Relaxed structures: OsPt on amorphous SiO2

The learned potential PET-MAD made the oxide and the electrode by melting and quenching. DFT then relaxed the atoms toward forces of 0.1 eV/Å.

A periodic stack of oxide and electrode (O68Os42Pt41Si34), relaxed in r2SCAN:
185
Lattice="10.5 0 0 0 10.5 0 0 0 25.191" pbc="T T T"
Si 6.787 4.853 0.275
O 9.167 2.621 0.442
Si 4.04 5.982 0.393
O 3.179 4.635 0.731
O 5.549 5.681 0.839
Si 4.253 0.271 0.914
Si 0.542 7.139 0.925
O 5.596 9.827 0.862
O 8.18 9.989 0.926
O 0.827 5.549 1.018
O 9.424 7.311 0.965
O 1.121 2.864 1.208
O 3.583 7.271 1.227
O 2.967 9.852 1.233
O 7.968 5.019 1.375
Si 1.78 4.341 1.492
Si 10.138 2.36 1.708
Si 8.583 6.375 1.988
Si 2.863 8.459 2.031
O 4.365 1.417 2.063
O 1.299 7.998 2.097
O 10.005 0.8 2.236
Si 8.513 0.098 2.384
O 7.564 1.376 2.642
O 7.383 7.211 2.67
O 9.663 3.344 2.897
O 1.93 4.354 3.104
O 9.723 6.085 3.087
O 5.876 3.22 3.417
O 3.645 8.794 3.433
Si 4.687 2.051 3.533
O 8.169 9.523 3.575
O 3.665 6.303 3.898
Si 6.988 2.109 3.962
Si 7.502 8.083 4.03
O 3.315 2.456 4.281
O 5.728 1.129 4.47
Si 9.668 3.327 4.512
Si 2.104 3.513 4.48
Si 4.333 7.724 4.451
O 5.939 8.034 4.611
Si 9.859 6.32 4.67
O 8.266 2.538 4.89
O 0.683 2.777 4.873
O 0.92 6.742 4.963
O 8.636 7.374 5.01
Si 2.494 6.266 5.109
O 9.575 4.797 5.208
O 2.446 4.699 5.555
O 3.36 7.524 5.83
Pt 6.343 0.314 7.441
Pt 9.011 0.378 7.484
Pt 0.03 4.802 7.65
Pt 1.098 0.455 7.75
Pt 3.72 0.806 7.69
Pt 1.872 2.927 7.903
Pt 10.483 8.545 7.873
Pt 2.782 8.723 7.902
Pt 5.437 2.885 8.141
Pt 5.952 5.577 8.065
Pt 8.398 6.463 8.124
Pt 5.393 8.091 8.27
Pt 7.88 3.756 8.528
Pt 3.65 4.788 8.911
Pt 1.57 6.535 8.964
Pt 7.923 9.045 9.052
Pt 10.071 2.228 9.369
Os 7.681 1.2 9.55
Os 2.581 10.367 9.85
Pt 5.245 10.394 9.765
Os 3.449 2.304 9.931
Os 9.685 4.987 9.935
Os 3.854 7.113 10.124
Os 10.423 10.013 10.072
Pt 9.805 7.505 10.263
Pt 1.466 3.922 10.402
Pt 6.18 5.19 10.612
Os 5.83 2.281 10.832
Pt 6.318 7.926 10.933
Os 1.727 8.306 10.987
Os 8.263 3.34 11.129
Os 1.272 1.445 11.3
Os 9.111 0.968 11.686
Os 8.289 6.185 11.837
Os 6.636 0.034 11.867
Pt 4.19 4.109 11.856
Pt 2.089 5.869 11.902
Pt 4.015 9.339 11.892
Os 8.522 8.829 12.185
Os 3.85 1.524 12.304
Os 10.261 4.487 12.453
Os 4.55 6.637 12.568
Os 0.334 9.815 12.702
Os 0.02 7.196 12.867
Os 2.06 3.393 13.052
Pt 6.474 4.709 13.297
Os 6.251 1.868 13.497
Os 2.47 7.897 13.542
Os 6.74 7.392 13.594
Os 0.273 1.722 13.682
Pt 8.572 3.07 13.832
Pt 2.565 0.003 13.948
Os 8.55 0.344 14.089
Pt 5.373 9.725 14.098
Os 8.901 5.841 14.327
Os 4.285 3.14 14.406
Os 2.829 5.488 14.493
Os 9.156 8.456 14.682
Os 0.591 4.178 15.015
Os 4.495 7.403 15.224
Os 2.213 2.212 15.389
Os 0.655 6.803 15.357
Os 6.675 3.184 15.747
Pt 0.374 10.471 15.677
Os 6.717 5.853 15.796
Os 6.57 0.64 15.88
Os 6.782 8.386 15.952
Os 2.53 8.884 16.084
Os 4.542 4.774 16.26
Os 8.86 4.313 16.385
Pt 8.761 1.704 16.506
Os 8.855 6.909 16.702
Pt 4.541 2.048 16.826
Os 2.683 6.458 16.869
Pt 8.748 9.589 17.045
Pt 4.831 9.816 17.082
Pt 0.532 2.706 17.253
Pt 2.355 0.526 17.469
Pt 0.387 5.358 17.645
Pt 0.546 8.219 17.583
Pt 5.285 7.107 17.698
Pt 2.778 4.024 17.869
Pt 3.084 8.504 18.589
O 7.75 9.94 19.392
O 9.62 1.31 19.729
O 6.867 7.051 19.829
O 2.019 1.595 19.924
O 7.185 2.115 20.137
O 4.625 2.308 20.123
Si 7.253 8.591 20.24
Si 8.153 0.827 20.259
O 1.576 5.432 20.426
Si 0.483 1.653 20.529
O 6.038 4.544 20.539
Si 5.958 2.935 20.806
Si 3.297 1.893 20.926
Si 6.697 5.93 21.076
O 0.324 3.151 21.192
O 6.201 9.289 21.32
O 8.397 8.393 21.433
Si 1.546 4.174 21.529
O 0.562 0.455 21.593
O 3.332 7.089 21.579
O 2.837 3.224 21.748
O 8.138 5.481 21.694
Si 1.837 6.506 21.663
O 8.133 0.414 21.86
O 3.625 0.663 21.922
O 0.878 7.754 22.007
O 5.795 6.728 22.176
Si 7.525 9.465 22.337
O 5.791 2.667 22.42
O 1.6 5.272 22.757
Si 4.404 7.335 22.772
Si 0.506 0.27 23.172
O 8.166 2.674 23.216
Si 8.701 5.548 23.221
O 4.241 8.903 23.248
Si 3.498 10.361 23.321
Si 0.071 7.992 23.4
O 9.363 6.969 23.46
O 10.009 9.526 23.505
O 9.795 4.418 23.703
O 1.929 10.216 23.664
O 0.127 1.726 23.767
Si 6.672 2.431 23.756
O 7.198 9.085 23.866
O 4.018 6.383 24.021
Si 9.51 2.859 24.069
O 7.372 5.505 24.121
O 6.685 0.962 24.374
O 4.051 0.773 24.566
O 1.034 7.699 24.676
O 6.297 3.377 25.022
Si 6.912 10.073 25.132

A periodic stack of oxide and electrode (O68Os42Pt41Si34), relaxed in r2SCAN:
185
Lattice="10.5 0 0 0 10.5 0 0 0 27.2193" pbc="T T T"
O 4.679 4.742 0.272
Si 2.952 7.884 0.395
Si 4.589 3.192 0.72
O 8.805 3.31 0.728
O 6.118 2.665 0.807
Si 10.181 4.187 0.859
Si 5.282 6.08 0.954
O 1.02 3.309 1.126
O 6.593 9.306 1.101
O 4.045 7.071 1.27
O 2.232 8.932 1.371
Si 7.572 2.604 1.532
O 7.94 1.047 1.708
O 1.904 0.994 1.871
O 3.617 3.083 2.023
Si 2.06 2.577 2.127
O 9.947 5.19 2.104
O 6.188 5.65 2.228
Si 7.439 10.102 2.225
Si 2.021 10.023 2.524
O 8.719 9.193 2.563
O 7.336 3.342 2.961
O 0.692 9.622 3.326
Si 6.836 4.802 3.453
O 6.506 10.324 3.522
O 1.661 2.941 3.644
Si 9.734 5.714 3.616
O 3.239 10.074 3.592
O 10.114 7.266 3.659
Si 9.84 8.835 3.662
O 8.165 5.533 4.037
O 4.283 6.958 4.198
O 5.623 4.635 4.536
O 0.293 4.979 4.598
O 9.98 1.33 4.742
Si 1.522 3.977 4.868
Si 4.351 5.515 5.003
O 2.953 4.726 5.085
O 9.302 9.286 5.127
Si 6.232 10.274 5.109
Si 3.351 10.328 5.192
O 4.819 0.521 5.435
O 6.018 8.687 5.523
Si 4.629 7.832 5.565
Si 9.119 0.284 5.723
O 2.076 0.658 5.699
O 7.503 0.481 5.862
Si 0.681 1.46 5.904
O 3.431 8.858 5.907
O 1.126 3.014 6.128
O 4.7 6.384 6.407
O 10.179 0.638 6.952
Pt 7.977 8.02 7.726
Pt 8.288 5.053 7.814
Pt 6.469 2.359 8.056
Pt 5.579 5.19 8.107
Pt 0.507 4.677 8.248
Pt 1.982 7.062 8.533
Os 9.9 7.027 8.932
Os 9.028 2.791 9.133
Pt 6.197 9.194 9.408
Pt 3.419 9.425 9.414
Os 2.645 1.584 9.52
Os 4.361 3.454 9.474
Pt 4.408 6.968 9.671
Pt 0.021 0.611 9.807
Os 7.741 0.787 9.833
Os 5.091 1.017 9.924
Os 6.955 4.025 9.873
Os 2.517 4.905 9.851
Pt 7.22 6.692 9.906
Os 0.964 8.735 10.112
Os 8.844 9.035 10.135
Os 9.323 4.965 10.269
Os 0.738 3.054 10.41
Pt 0.52 6.561 11.378
Os 2.147 0.139 11.47
Pt 4.761 5.141 11.595
Pt 6.631 2.226 11.752
Os 4.612 9.975 11.768
Pt 2.866 7.902 11.904
Pt 9.261 1.751 11.966
Pt 3.902 2.455 11.956
Pt 5.848 7.652 11.997
Pt 7.488 5.034 12.21
Pt 7.338 10.008 12.23
Os 2.186 4.53 12.341
Pt 8.611 7.511 12.344
Pt 10.303 9.652 12.37
Os 10.175 4.218 12.521
Os 1.315 2.176 12.796
Os 3.432 0.52 13.768
Pt 5.539 3.931 13.934
Os 3.712 5.907 13.921
Pt 1.105 6.455 13.905
Pt 8.145 3.056 14.057
Os 4.444 8.451 14.082
Os 1.807 9.066 14.145
Pt 6.066 0.919 14.175
Pt 9.033 0.445 14.405
Os 6.3 6.548 14.389
Os 3.04 3.026 14.468
Pt 8.995 5.632 14.478
Os 9.605 8.306 14.675
Os 7.04 9.037 14.738
Pt 0.218 3.304 14.987
Pt 1.143 0.825 15.229
Os 2.128 4.918 15.879
Os 2.854 7.407 15.852
Pt 5.089 2.54 16.139
Os 7.141 4.551 16.069
Os 3.368 9.88 16.071
Os 4.682 5.353 16.237
Os 7.748 1.756 16.296
Os 0.16 6.556 16.371
Os 8 7.17 16.368
Os 5.362 7.97 16.393
Os 0.842 9.012 16.591
Os 8.684 9.757 16.702
Os 5.939 10.48 16.792
Os 2.416 2.532 17.061
Pt 10.134 1.557 17.354
Pt 0.342 4.202 17.711
Os 8.406 3.543 17.906
Os 3.045 4.682 18.127
Pt 1.882 0.263 18.23
Os 4.244 1.267 18.193
Os 9.672 7.924 18.211
Pt 2.112 7.224 18.311
Pt 5.513 3.88 18.436
Pt 7.023 8.568 18.422
Pt 7.377 5.845 18.474
Pt 4.21 9.162 18.523
Pt 6.819 1.499 18.686
Pt 4.779 6.565 18.664
O 9.967 7.281 20.179
O 0.326 1.754 20.735
O 10.323 4.552 20.873
O 1.14 9.523 21.177
Si 9.809 6.007 21.318
Si 0.086 8.297 21.392
Si 10.23 3.054 21.539
Si 1.012 0.603 21.693
O 8.686 2.764 21.828
O 8.336 5.922 21.964
O 9.218 8.938 21.951
O 2.353 1.355 22.249
O 0.349 6.913 22.262
O 6.131 2.605 22.462
O 3.171 6.668 22.507
O 5.976 7.077 22.622
O 7.807 0.408 22.744
Si 7.626 1.996 22.754
O 0.579 3.164 22.929
O 3.006 4.036 22.921
O 10.486 0.456 22.967
Si 9.136 10.073 23.094
Si 2.114 2.695 23.184
Si 7.268 6.242 23.152
Si 4.514 7.191 23.317
Si 2.927 5.485 23.662
O 6.651 4.91 23.801
Si 6.247 3.374 23.933
O 4.32 8.687 23.871
O 7.628 2.552 24.313
O 8.028 7.042 24.322
O 4.266 6.023 24.479
O 9.121 9.425 24.55
O 2.451 2.236 24.693
O 1.679 5.479 24.692
O 4.976 3.062 24.842
O 4.363 0.459 25.097
Si 9.005 7.962 25.217
Si 4.586 9.384 25.302
Si 3.897 1.966 25.358
O 10.45 7.291 25.352
O 6.114 9.115 25.753
Si 0.889 6.131 25.958
O 3.61 8.749 26.417
O 10.475 5.025 26.718
O 8.394 8.207 26.689
O 3.772 2.245 26.926
O 1.909 6.81 27.008
Si 6.825 8.386 27.012
O 6.241 6.891 27.167

A periodic stack of oxide and electrode (O68Os42Pt41Si34), relaxed in r2SCAN:
185
Lattice="10.5 0 0 0 10.5 0 0 0 27.9542" pbc="T T T"
O 5.04 2.129 0.078
O 7.958 8.903 0.705
Si 9.344 8.071 0.854
Si 6.509 9.531 1.014
O 2.992 0.864 1.122
O 6.451 0.568 1.621
Si 5.667 1.988 1.564
O 10.294 9.132 1.572
O 9.565 6.692 1.702
O 6.309 3.445 2.04
O 5.921 8.435 2.016
O 0.728 0.866 2.175
O 1.739 6.583 2.235
O 3.993 5.012 2.307
Si 2.278 1.213 2.56
O 4.417 2.26 2.659
Si 10.268 10.227 2.731
Si 0.213 6.214 2.768
Si 4.932 3.829 2.915
O 0.155 4.617 3.028
Si 3.11 6.198 3.038
O 8.815 0.326 3.206
O 1.914 2.674 3.23
O 4.096 7.425 3.403
Si 5.602 8.011 3.512
O 2.885 0.171 3.663
Si 0.605 3.354 3.948
O 0.409 9.578 4.053
O 9.733 2.525 4.21
O 6.624 6.944 4.226
O 10.37 6.94 4.17
O 2.562 5.689 4.444
O 5.79 9.355 4.405
Si 8.741 1.282 4.547
O 5.121 4.156 4.461
O 7.191 1.72 4.887
Si 3.171 0.186 5.269
O 4.305 1.377 5.378
O 1.182 3.741 5.428
Si 0.282 9.975 5.614
O 9.467 0.443 5.763
Si 2.052 5.051 5.819
Si 6.998 6.781 5.827
Si 10.209 7.029 5.774
Si 5.859 1.61 5.881
O 1.689 0.234 5.986
O 3.902 9.419 6.035
Si 5.537 9.357 6.024
Si 5.054 4.381 6.071
O 8.613 6.672 6.056
O 0.01 8.537 6.335
O 6.147 5.527 6.395
O 0.909 6.086 6.413
O 3.503 4.699 6.543
O 6.32 8.068 6.602
O 6.167 0.212 6.679
O 5.683 3.007 6.689
Pt 10.188 4.718 8.782
Pt 8.146 2.759 8.894
Pt 6.356 0.833 9.307
Pt 0.179 2.222 9.287
Pt 0.336 7.488 9.291
Pt 2.268 4.098 9.482
Pt 5.748 7.244 9.521
Pt 10.101 10.134 9.452
Pt 4.649 2.919 9.614
Pt 8.367 6.741 9.561
Pt 2.972 7.016 9.571
Pt 6.755 4.739 9.722
Pt 4.469 9.472 9.876
Os 1.949 9.374 10.008
Pt 2.473 1.353 10.12
Pt 7.732 9.156 10.212
Pt 8.376 1.134 10.945
Os 4.432 5.259 10.867
Os 10.344 5.617 11.02
Os 5.022 1.085 11.426
Pt 8.696 3.695 11.558
Pt 0.814 3.122 11.774
Os 1.154 7.791 11.815
Os 2.129 5.389 11.89
Os 6.265 6.632 11.927
Os 0.523 10.369 11.902
Os 3.491 3.032 12.114
Pt 6.107 3.492 12.089
Pt 8.823 7.287 12.198
Os 3.133 10.089 12.205
Os 3.774 7.462 12.264
Pt 5.817 9.255 12.355
Os 8.616 9.764 12.732
Os 6.892 1.099 13.111
Pt 9.517 1.717 13.273
Os 1.751 1.339 13.503
Pt 7.708 5.181 13.535
Os 4.455 5.277 13.462
Pt 10.326 5.419 13.653
Os 2.028 4.029 14.031
Pt 4.31 1.451 14.115
Os 2.139 6.727 14.095
Pt 0.158 8.603 14.057
Os 6.811 7.642 14.188
Os 6.452 3.179 14.623
Pt 2.629 9.606 14.852
Os 4.367 7.54 14.986
Pt 5.646 9.833 15.116
Os 8.319 9.394 15.22
Pt 10.274 3.289 15.334
Pt 0.102 0.36 15.395
Pt 8.893 6.745 15.456
Os 8.141 1.475 15.591
Os 6.045 5.592 15.571
Os 4.168 3.772 15.677
Pt 2.106 2.158 16.024
Os 8.164 4.248 16.329
Os 1.835 5.099 16.363
Os 0.98 7.525 16.419
Os 5.655 1.69 16.477
Os 3.66 0.26 17.093
Os 4.078 6.042 17.167
Pt 6.203 7.816 17.163
Os 3.177 8.324 17.158
Os 7.286 10.276 17.417
Os 10.104 5.785 17.526
Os 10.333 1.79 17.569
Pt 9.124 8.307 17.581
Os 5.908 4.025 17.67
Pt 0.879 9.823 17.808
Os 7.761 2.218 17.974
Os 7.623 5.911 18.121
Os 3.199 3.896 18.237
Os 2.222 1.472 18.617
Os 0.75 3.907 18.577
Os 4.696 1.926 18.786
Pt 5.173 9.645 18.82
Os 9.065 0.152 18.928
Pt 4.905 5.457 19.528
Pt 9.471 5.241 19.869
Pt 9.466 2.582 19.964
Pt 7.124 3.957 19.957
Pt 6.746 1.156 20.071
O 9.402 9.414 20.622
O 1.771 8.407 21.038
O 7.358 7.832 21.41
Si 0.401 9.173 21.412
O 0.869 0.197 21.632
O 4.579 8.301 21.569
O 3.049 6.257 21.789
Si 3.017 7.868 21.928
Si 8.516 8.849 21.935
O 5.592 5.906 22.114
Si 5.923 7.52 22.134
O 1.375 2.626 22.483
O 9.993 8.393 22.57
Si 4.131 5.501 22.75
O 3.627 3.983 22.808
Si 0.886 1.152 22.913
O 7.791 9.795 23.046
Si 2.152 3.682 23.434
O 2.737 8.223 23.496
O 1.275 5.033 23.734
O 6.126 7.944 23.683
O 10.003 1.098 23.82
O 1.75 0.436 24.13
O 4.126 6.157 24.238
Si 7.015 9.131 24.34
Si 3.268 7.418 24.824
O 2.389 2.992 24.864
O 10.118 6.732 25.015
Si 0.399 0.478 25.083
O 5.991 10.104 25.132
Si 0.883 5.719 25.179
O 8.122 8.473 25.315
O 10.493 9.503 25.575
O 2.074 6.719 25.664
Si 9.641 8.114 25.757
O 4.059 8.423 25.796
O 0.515 1.651 26.211
Si 1.481 2.985 26.202
O 0.713 4.44 26.213
Si 4.837 9.768 26.255
O 3.757 0.461 26.519
O 9.768 7.723 27.305
O 2.545 2.769 27.389
O 5.618 9.503 27.633
Si 3.553 1.544 27.726
